Relaxed crystal structures

MnInO3 (R3), relaxed in r2SCAN+U:
{"group": "R3", "cell": {"a": 5.312, "c": 14.086}, "sites": [["Mn", "3a", 0, 0, 0.362], ["Mn", "3a", 0, 0, 0.1486], ["In", "3a", 0, 0, 0.6396], ["In", "3a", 0, 0, 0.8533], ["O", "9b", 0.2758, 0.9879, 0.2387], ["O", "9b", 0.6635, 0.9571, 0.7466]]}

Mn3O4 (Cmcm), relaxed in r2SCAN+U:
{"group": "Cmcm", "cell": {"a": 3.01, "b": 9.828, "c": 9.522}, "sites": [["Mn", "4c", 0, 0.3929, 0.25], ["Mn", "8f", 0, 0.1355, 0.0696], ["O", "4c", 0, 0.05, 0.25], ["O", "8f", 0, 0.2199, 0.6109], ["O", "4b", 0, 0.5, 0]]}
